Relaxed crystal structures

Gd2CdSb4 (P-4m2), relaxed in r2SCAN:
{"group": "P-4m2", "cell": {"a": 4.276, "c": 10.896}, "sites": [["Gd", "2g", 0, 0.5, 0.2687], ["Cd", "1a", 0, 0, 0], ["Sb", "1c", 0.5, 0.5, 0.5], ["Sb", "1d", 0, 0, 0.5], ["Sb", "2g", 0, 0.5, 0.826]]}

La2ZnAs4 (P-4m2), relaxed in r2SCAN:
{"group": "P-4m2", "cell": {"a": 4.013, "c": 10.417}, "sites": [["La", "2g", 0, 0.5, 0.2569], ["Zn", "1a", 0, 0, 0], ["As", "1c", 0.5, 0.5, 0.5], ["As", "1d", 0, 0, 0.5], ["As", "2g", 0, 0.5, 0.8556]]}

La2HgSb4 (P-4m2), relaxed in r2SCAN:
{"group": "P-4m2", "cell": {"a": 4.421, "c": 10.905}, "sites": [["La", "2g", 0, 0.5, 0.2573], ["Hg", "1a", 0, 0, 0], ["Sb", "1c", 0.5, 0.5, 0.5], ["Sb", "1d", 0, 0, 0.5], ["Sb", "2g", 0, 0.5, 0.8338]]}

La2ZnSb4 (I-4m2), relaxed in r2SCAN:
{"group": "I-4m2", "cell": {"a": 4.419, "c": 20.754}, "sites": [["La", "4f", 0, 0.5, 0.1246], ["Zn", "2a", 0, 0, 0], ["Sb", "4e", 0, 0, 0.2494], ["Sb", "4f", 0, 0.5, 0.9274]]}

Y2ZnSb4 (I-4m2), no spin, relaxed in r2SCAN:
{"group": "I-4m2", "cell": {"a": 4.259, "c": 20.542}, "sites": [["Y", "4f", 0, 0.5, 0.1264], ["Zn", "2a", 0, 0, 0], ["Sb", "4e", 0, 0, 0.2492], ["Sb", "4f", 0, 0.5, 0.9223]]}

Y2ZnSb4 (I-4m2), relaxed in r2SCAN:
{"group": "I-4m2", "cell": {"a": 4.258, "c": 20.547}, "sites": [["Y", "4f", 0, 0.5, 0.1264], ["Zn", "2a", 0, 0, 0], ["Sb", "4e", 0, 0, 0.2491], ["Sb", "4f", 0, 0.5, 0.9223]]}

Gd2ZnSb4 (I-4m2), relaxed in r2SCAN:
{"group": "I-4m2", "cell": {"a": 4.293, "c": 20.415}, "sites": [["Gd", "4f", 0, 0.5, 0.1259], ["Zn", "2a", 0, 0, 0], ["Sb", "4e", 0, 0, 0.2492], ["Sb", "4f", 0, 0.5, 0.9232]]}

La2HgBi4 (I-4m2), no spin, relaxed in r2SCAN:
{"group": "I-4m2", "cell": {"a": 4.647, "c": 21.015}, "sites": [["La", "4f", 0, 0.5, 0.1244], ["Hg", "2a", 0, 0, 0], ["Bi", "4e", 0, 0, 0.2489], ["Bi", "4f", 0, 0.5, 0.9134]]}

La2CdBi4 (I-4m2), no spin, relaxed in r2SCAN:
{"group": "I-4m2", "cell": {"a": 4.567, "c": 22.025}, "sites": [["La", "4f", 0, 0.5, 0.1284], ["Cd", "2a", 0, 0, 0], ["Bi", "4e", 0, 0, 0.2494], ["Bi", "4f", 0, 0.5, 0.916]]}

La2CdBi4 (P-4m2), no spin, relaxed in r2SCAN:
{"group": "P-4m2", "cell": {"a": 4.559, "c": 11.039}, "sites": [["La", "2g", 0, 0.5, 0.2551], ["Cd", "1a", 0, 0, 0], ["Bi", "1c", 0.5, 0.5, 0.5], ["Bi", "1d", 0, 0, 0.5], ["Bi", "2g", 0, 0.5, 0.8315]]}

Gd2ZnSb4 (P-4m2), relaxed in r2SCAN:
{"group": "P-4m2", "cell": {"a": 4.311, "c": 10.06}, "sites": [["Gd", "2g", 0, 0.5, 0.2518], ["Zn", "1a", 0, 0, 0], ["Sb", "1c", 0.5, 0.5, 0.5], ["Sb", "1d", 0, 0, 0.5], ["Sb", "2g", 0, 0.5, 0.8456]]}
